Relaxed structures: CuZn(110) on VN(001) (rock salt structure)

The metal film is strained to fit the substrate, and the learned potential PET-MAD placed it. DFT then relaxed the substrate's upper half and the film's two nearest planes, with the rest of the film rigid.

The substrate's slab alone (36 N and 36 V atoms), relaxed in r2SCAN+rVV10:
72
Lattice="-8.682 0 0 -2.894 -8.682 0 0 0 25.8956" pbc="T T F"
N -8.671 -5.789 5.5
N -5.777 -5.789 5.5
N -2.883 -5.789 5.5
N -8.671 -2.895 5.5
N -5.777 -2.895 5.5
N -2.883 -2.895 5.5
N -8.671 -0.001 5.5
N -5.777 -0.001 5.5
N -2.883 -0.001 5.5
V -10.115 -7.237 5.735
V -7.221 -7.237 5.735
V -4.327 -7.237 5.735
V -10.115 -4.343 5.735
V -7.221 -4.343 5.735
V -4.327 -4.343 5.735
V -7.221 -1.449 5.735
V -4.327 -1.449 5.735
V -1.433 -1.449 5.735
N -10.129 -7.235 7.63
N -7.235 -7.235 7.63
N -4.341 -7.235 7.63
V -8.682 -5.788 7.63
V -5.788 -5.788 7.63
V -2.894 -5.788 7.63
N -7.235 -4.341 7.63
N -4.341 -4.341 7.63
N -1.447 -4.341 7.63
V -8.682 -2.894 7.63
V -5.788 -2.894 7.63
V -2.894 -2.894 7.63
N -7.235 -1.447 7.63
N -4.341 -1.447 7.63
N -1.447 -1.447 7.63
V -5.788 0 7.63
V -2.894 0 7.63
V 0 0 7.63
N -5.734 -8.612 9.684
N -8.608 -5.768 9.699
N -5.813 -5.788 9.719
N -2.93 -5.767 9.696
N -8.754 -2.91 9.705
N -2.889 -2.905 9.72
N -5.699 -2.832 9.681
N -8.643 -0.009 9.716
N -5.838 -0.016 9.709
V -7.258 -7.304 9.786
V -4.283 -7.216 9.824
V -10.12 -7.149 9.811
V -10.131 -4.438 9.814
V -4.391 -4.34 9.804
V -7.188 -4.217 9.808
V -7.242 -1.57 9.783
V -1.491 -1.413 9.804
V -4.258 -1.347 9.804
V -2.959 -8.639 11.625
V -8.752 -5.841 11.616
V -2.833 -5.835 11.631
V -5.795 -5.729 11.631
V -5.803 -2.961 11.607
V -8.586 -2.945 11.626
V -2.91 -2.81 11.63
V -5.753 -0.022 11.622
V -2.88 -0.042 11.616
N -7.233 -7.242 11.842
N -7.236 -1.46 11.828
N -10.127 -7.286 11.905
N -4.37 -7.209 11.879
N -7.247 -4.383 11.899
N -4.31 -4.342 11.864
N -1.453 -4.331 11.853
N -4.361 -1.452 11.881
N -1.416 -1.455 11.879

The strained film alone (24 Cu and 24 Zn atoms), relaxed in r2SCAN+rVV10:
48
Lattice="-8.682 0 0 -2.894 -8.682 0 0 0 25.8956" pbc="T T F"
Zn -7.264 -7.561 14.101
Zn -2.463 -6.046 14.132
Zn -6.283 -4.713 14.12
Zn -1.474 -3.217 14.1
Zn -5.357 -1.711 14.118
Zn -0.497 -0.383 14.127
Cu -8.71 -5.391 14.241
Cu -2.93 -1.049 14.242
Cu -9.684 -8.21 14.258
Cu -4.848 -6.907 14.257
Cu -3.896 -3.855 14.272
Cu -7.733 -2.554 14.251
Cu -2.923 -7.557 16.136
Cu -5.815 -3.218 16.137
Zn -5.328 -8.3 16.186
Zn -9.197 -6.812 16.192
Cu -6.772 -6.128 16.163
Zn -4.361 -5.384 16.162
Cu -1.966 -4.634 16.161
Zn -8.224 -3.958 16.186
Zn -3.409 -2.464 16.197
Cu -0.988 -1.79 16.163
Zn -7.266 -1.052 16.166
Cu -4.859 -0.294 16.161
Cu -9.66 -8.282 18.134
Zn -7.249 -7.559 18.134
Cu -4.837 -6.835 18.134
Zn -2.425 -6.112 18.134
Cu -8.696 -5.388 18.134
Zn -6.284 -4.665 18.134
Cu -3.872 -3.941 18.134
Zn -1.461 -3.217 18.134
Cu -7.731 -2.494 18.134
Zn -5.319 -1.771 18.134
Cu -2.908 -1.047 18.134
Zn -0.496 -0.323 18.134
Zn -5.319 -8.282 20.189
Cu -2.908 -7.558 20.189
Zn -9.178 -6.835 20.189
Cu -6.766 -6.111 20.189
Zn -4.355 -5.388 20.189
Cu -1.943 -4.664 20.189
Zn -8.213 -3.941 20.189
Cu -5.802 -3.217 20.189
Zn -3.39 -2.494 20.189
Cu -0.978 -1.77 20.189
Zn -7.249 -1.047 20.189
Cu -4.837 -0.323 20.189

The substrate's slab alone (36 N and 36 V atoms), relaxed in r2SCAN+rVV10:
72
Lattice="-8.682 0 0 -2.894 -8.682 0 0 0 25.8956" pbc="T T F"
N -8.671 -5.789 5.5
N -5.777 -5.789 5.5
N -2.883 -5.789 5.5
N -8.671 -2.895 5.5
N -5.777 -2.895 5.5
N -2.883 -2.895 5.5
N -8.671 -0.001 5.5
N -5.777 -0.001 5.5
N -2.883 -0.001 5.5
V -10.115 -7.237 5.735
V -7.221 -7.237 5.735
V -4.327 -7.237 5.735
V -10.115 -4.343 5.735
V -7.221 -4.343 5.735
V -4.327 -4.343 5.735
V -7.221 -1.449 5.735
V -4.327 -1.449 5.735
V -1.433 -1.449 5.735
N -10.129 -7.235 7.63
N -7.235 -7.235 7.63
N -4.341 -7.235 7.63
V -8.682 -5.788 7.63
V -5.788 -5.788 7.63
V -2.894 -5.788 7.63
N -7.235 -4.341 7.63
N -4.341 -4.341 7.63
N -1.447 -4.341 7.63
V -8.682 -2.894 7.63
V -5.788 -2.894 7.63
V -2.894 -2.894 7.63
N -7.235 -1.447 7.63
N -4.341 -1.447 7.63
N -1.447 -1.447 7.63
V -5.788 0 7.63
V -2.894 0 7.63
V 0 0 7.63
N -8.66 -5.787 9.707
N -5.766 -5.788 9.707
N -2.872 -5.787 9.707
N -8.66 -2.894 9.707
N -5.766 -2.893 9.707
N -2.872 -2.894 9.707
N -8.66 0 9.707
N -5.766 0 9.707
N -2.872 0.001 9.707
V -10.103 -7.234 9.8
V -7.209 -7.234 9.8
V -4.315 -7.234 9.801
V -10.103 -4.34 9.801
V -7.209 -4.34 9.8
V -4.315 -4.34 9.8
V -7.209 -1.446 9.8
V -4.315 -1.446 9.8
V -1.421 -1.446 9.8
V -8.695 -5.791 11.627
V -5.8 -5.792 11.627
V -2.907 -5.792 11.627
V -8.694 -2.898 11.627
V -5.801 -2.897 11.627
V -2.906 -2.898 11.627
V -5.8 -0.004 11.627
V -2.907 -0.003 11.627
V -0.013 -0.003 11.627
N -10.133 -7.239 11.872
N -7.239 -7.239 11.872
N -4.345 -7.239 11.872
N -7.239 -4.345 11.872
N -4.345 -4.345 11.872
N -1.451 -4.345 11.872
N -7.239 -1.45 11.872
N -4.345 -1.451 11.872
N -1.451 -1.45 11.871

The strained film alone (24 Cu and 24 Zn atoms), relaxed in r2SCAN+rVV10:
48
Lattice="-8.682 0 0 -2.894 -8.682 0 0 0 25.8956" pbc="T T F"
Zn -7.203 -7.288 14.185
Zn -2.379 -5.841 14.185
Zn -6.238 -4.394 14.185
Zn -1.415 -2.947 14.185
Zn -5.274 -1.5 14.185
Zn -0.45 -0.053 14.185
Cu -9.614 -8.012 14.328
Cu -4.791 -6.565 14.328
Cu -8.65 -5.118 14.328
Cu -3.826 -3.671 14.328
Cu -7.685 -2.224 14.328
Cu -2.862 -0.777 14.328
Cu -2.862 -7.288 16.227
Cu -6.721 -5.841 16.227
Cu -1.897 -4.394 16.227
Cu -5.756 -2.947 16.227
Cu -0.933 -1.5 16.227
Cu -4.791 -0.053 16.227
Zn -5.274 -8.012 16.256
Zn -9.132 -6.565 16.256
Zn -4.309 -5.118 16.256
Zn -8.168 -3.671 16.257
Zn -3.344 -2.224 16.256
Zn -7.203 -0.777 16.256
Cu -9.613 -8.011 18.214
Zn -7.202 -7.287 18.214
Cu -4.79 -6.564 18.214
Zn -2.378 -5.84 18.214
Cu -8.649 -5.117 18.214
Zn -6.237 -4.393 18.214
Cu -3.825 -3.67 18.214
Zn -1.414 -2.946 18.214
Cu -7.684 -2.223 18.214
Zn -5.272 -1.499 18.214
Cu -2.861 -0.776 18.214
Zn -0.449 -0.052 18.214
Zn -5.272 -8.011 20.269
Cu -2.861 -7.287 20.27
Zn -9.131 -6.564 20.269
Cu -6.719 -5.84 20.27
Zn -4.308 -5.117 20.269
Cu -1.896 -4.393 20.27
Zn -8.166 -3.67 20.269
Cu -5.755 -2.946 20.27
Zn -3.343 -2.223 20.269
Cu -0.931 -1.499 20.27
Zn -7.202 -0.776 20.269
Cu -4.79 -0.052 20.27
